Relaxed structures: Imma BaAg2(011) on P63/mmc Ru(10-10)

4 cells of BaAg2(011) on 10 of Ru(10-10), with [31-1] along [1-211]; the film is strained by +4.0% and −3.3% in the plane and +0.2% along its normal. The learned potential PET-MAD placed the film on the substrate, for up to three pairs of terminations. DFT then relaxed up to 6 Å on each side of the interface, with the rest of the substrate held and the rest of the film rigid, and the same atoms of each slab alone.

The interface (32 Ag, 16 Ba and 100 Ru atoms), relaxed in r2SCAN+rVV10:
148
Lattice="-8.0975 4.2669 0 -2.6992 -12.8008 0 0 0 34.56" pbc="T T F"
Ru -8.097 -9.605 6.542
Ru -5.397 -9.605 6.542
Ru -2.698 -9.605 6.542
Ru -8.097 -5.338 6.542
Ru -5.397 -5.338 6.542
Ru -2.698 -5.338 6.542
Ru -8.097 -1.071 6.542
Ru -5.397 -1.071 6.542
Ru -2.698 -1.071 6.542
Ru -8.097 3.196 6.542
Ru -4.047 -11.738 7.204
Ru -9.445 -7.471 7.204
Ru -6.746 -7.471 7.204
Ru -4.047 -7.471 7.204
Ru -9.445 -3.204 7.204
Ru -6.746 -3.204 7.204
Ru -4.047 -3.204 7.204
Ru -1.348 -3.204 7.204
Ru -6.746 1.063 7.204
Ru -4.047 1.063 7.204
Ru -6.749 -9.602 8.727
Ru -4.05 -9.602 8.727
Ru -9.448 -5.335 8.727
Ru -6.749 -5.335 8.727
Ru -4.05 -5.335 8.727
Ru -1.35 -5.335 8.727
Ru -6.749 -1.068 8.727
Ru -4.05 -1.068 8.727
Ru -1.35 -1.068 8.727
Ru -6.749 3.199 8.727
Ru -2.699 -11.736 9.497
Ru -8.098 -7.469 9.497
Ru -5.399 -7.469 9.497
Ru -2.699 -7.469 9.497
Ru -8.098 -3.202 9.497
Ru -5.399 -3.202 9.497
Ru -2.699 -3.202 9.497
Ru -8.098 1.065 9.497
Ru -5.399 1.065 9.497
Ru -2.699 1.065 9.497
Ru -8.098 -9.601 11.081
Ru -5.399 -9.601 11.081
Ru -2.7 -9.601 11.081
Ru -8.098 -5.334 11.081
Ru -5.399 -5.334 11.081
Ru -2.7 -5.334 11.081
Ru -8.098 -1.067 11.081
Ru -5.399 -1.067 11.081
Ru -2.7 -1.067 11.081
Ru -8.098 3.2 11.081
Ru -4.049 -11.736 11.847
Ru -9.448 -7.471 11.848
Ru -6.75 -7.469 11.84
Ru -4.048 -7.465 11.846
Ru -9.449 -3.199 11.846
Ru -6.752 -3.201 11.837
Ru -4.049 -3.205 11.843
Ru -1.348 -3.2 11.842
Ru -6.75 1.068 11.85
Ru -4.048 1.068 11.838
Ru -6.751 -9.599 13.43
Ru -4.045 -9.605 13.437
Ru -9.453 -5.336 13.436
Ru -6.754 -5.344 13.43
Ru -4.047 -5.341 13.439
Ru -1.347 -5.338 13.439
Ru -6.751 -1.067 13.425
Ru -4.045 -1.063 13.416
Ru -1.35 -1.058 13.436
Ru -6.751 3.203 13.445
Ru -2.692 -11.736 14.205
Ru -8.106 -7.473 14.187
Ru -5.394 -7.467 14.181
Ru -2.699 -7.467 14.19
Ru -8.099 -3.204 14.171
Ru -5.402 -3.214 14.155
Ru -2.688 -3.201 14.165
Ru -8.109 1.069 14.175
Ru -5.393 1.076 14.168
Ru -2.706 1.072 14.173
Ru -8.089 -9.607 15.75
Ru -5.405 -9.616 15.701
Ru -8.115 -5.34 15.706
Ru -5.418 -5.342 15.742
Ru -2.7 -5.325 15.746
Ru -8.092 -1.076 15.709
Ru -5.373 -1.06 15.672
Ru -2.71 -1.047 15.697
Ru -8.084 3.198 15.743
Ru -2.7 -9.6 15.751
Ru -4.069 -3.204 16.348
Ru -4.033 -11.712 16.448
Ru -6.738 -7.468 16.425
Ru -4.064 -7.477 16.44
Ru -9.464 -3.173 16.427
Ru -6.729 -3.222 16.41
Ru -1.354 -3.17 16.445
Ru -6.748 1.022 16.394
Ru -9.446 -7.463 16.46
Ru -4.068 1.057 16.464
Ag -6.241 -1.263 18.25
Ag -1.629 -1 18.231
Ag -8.899 -0.817 18.411
Ag -2.84 -6.802 18.74
Ag -5.544 -6.429 18.743
Ag -7.933 -7.929 18.781
Ba -5.026 -9.715 18.917
Ba -8.376 -4.664 18.936
Ag -2.54 -11.806 18.972
Ba -3.774 -3.545 19.043
Ag -4.005 0.043 19.059
Ba -6.843 2.081 19.068
Ag -1.096 -3.868 21.048
Ag -5.846 -5.012 21.219
Ag -2.453 -10.219 21.255
Ag -4.458 1.548 21.322
Ba -6.451 -1.467 21.851
Ba -1.718 -0.416 21.857
Ba -7.811 -7.842 22.101
Ba -3.071 -6.792 22.061
Ag -5.002 -9.749 22.366
Ag -8.38 -4.423 22.359
Ag -3.642 -3.376 22.355
Ag -7.073 1.938 22.381
Ba -2.485 -10.04 24.615
Ba -5.859 -4.707 24.615
Ba -1.136 -3.64 24.615
Ba -4.51 1.694 24.615
Ag -5.263 -8.189 24.715
Ag -8.637 -2.855 24.715
Ag -3.913 -1.789 24.715
Ag -7.287 3.545 24.715
Ag -7.842 -7.665 25.729
Ag -3.118 -6.599 25.729
Ag -6.492 -1.265 25.729
Ag -1.768 -0.198 25.729
Ag -4.87 -10.466 27.019
Ag -8.244 -5.133 27.019
Ag -3.521 -4.066 27.019
Ag -6.895 1.268 27.019
Ag -7.478 -9.831 27.619
Ag -2.754 -8.764 27.619
Ag -6.128 -3.431 27.619
Ag -1.405 -2.364 27.619
Ba -10.253 -8.054 28.072
Ba -5.529 -6.987 28.072
Ba -8.903 -1.654 28.072
Ba -4.18 -0.587 28.072

The strained slab of Imma BaAg2(011) alone (32 Ag and 16 Ba atoms), relaxed in r2SCAN+rVV10:
48
Lattice="-8.0975 4.2669 0 -2.6992 -12.8008 0 0 0 22.4" pbc="T T F"
Ba -4.767 -10.808 6.591
Ba -8.14 -5.475 6.591
Ba -3.417 -4.409 6.592
Ba -6.791 0.926 6.592
Ag -7.551 -9.038 6.993
Ag -2.827 -7.972 6.995
Ag -6.201 -2.637 6.992
Ag -1.479 -1.571 6.993
Ag -10.162 -8.383 7.596
Ag -5.437 -7.319 7.603
Ag -8.811 -1.985 7.601
Ag -4.088 -0.917 7.599
Ag -2.452 -10.126 8.908
Ag -5.826 -4.791 8.908
Ag -1.102 -3.725 8.908
Ag -4.477 1.609 8.908
Ag -5.039 -9.579 9.917
Ag -8.413 -4.247 9.918
Ag -3.688 -3.181 9.919
Ag -7.063 2.151 9.921
Ba -7.824 -7.762 10.014
Ba -3.098 -6.694 10.016
Ba -6.472 -1.362 10.014
Ba -1.748 -0.293 10.014
Ba -2.51 -9.993 12.371
Ba -5.884 -4.66 12.371
Ba -1.161 -3.593 12.371
Ba -4.535 1.741 12.371
Ag -5.288 -8.142 12.471
Ag -8.662 -2.809 12.471
Ag -3.938 -1.742 12.471
Ag -7.312 3.592 12.471
Ag -7.867 -7.619 13.484
Ag -3.143 -6.552 13.484
Ag -6.517 -1.218 13.484
Ag -1.793 -0.151 13.484
Ag -4.895 -10.419 14.774
Ag -8.269 -5.086 14.774
Ag -3.546 -4.019 14.774
Ag -6.92 1.315 14.774
Ag -7.503 -9.784 15.375
Ag -2.779 -8.717 15.375
Ag -6.153 -3.384 15.375
Ag -1.43 -2.317 15.375
Ba -10.278 -8.007 15.827
Ba -5.554 -6.941 15.827
Ba -8.928 -1.607 15.827
Ba -4.205 -0.54 15.827
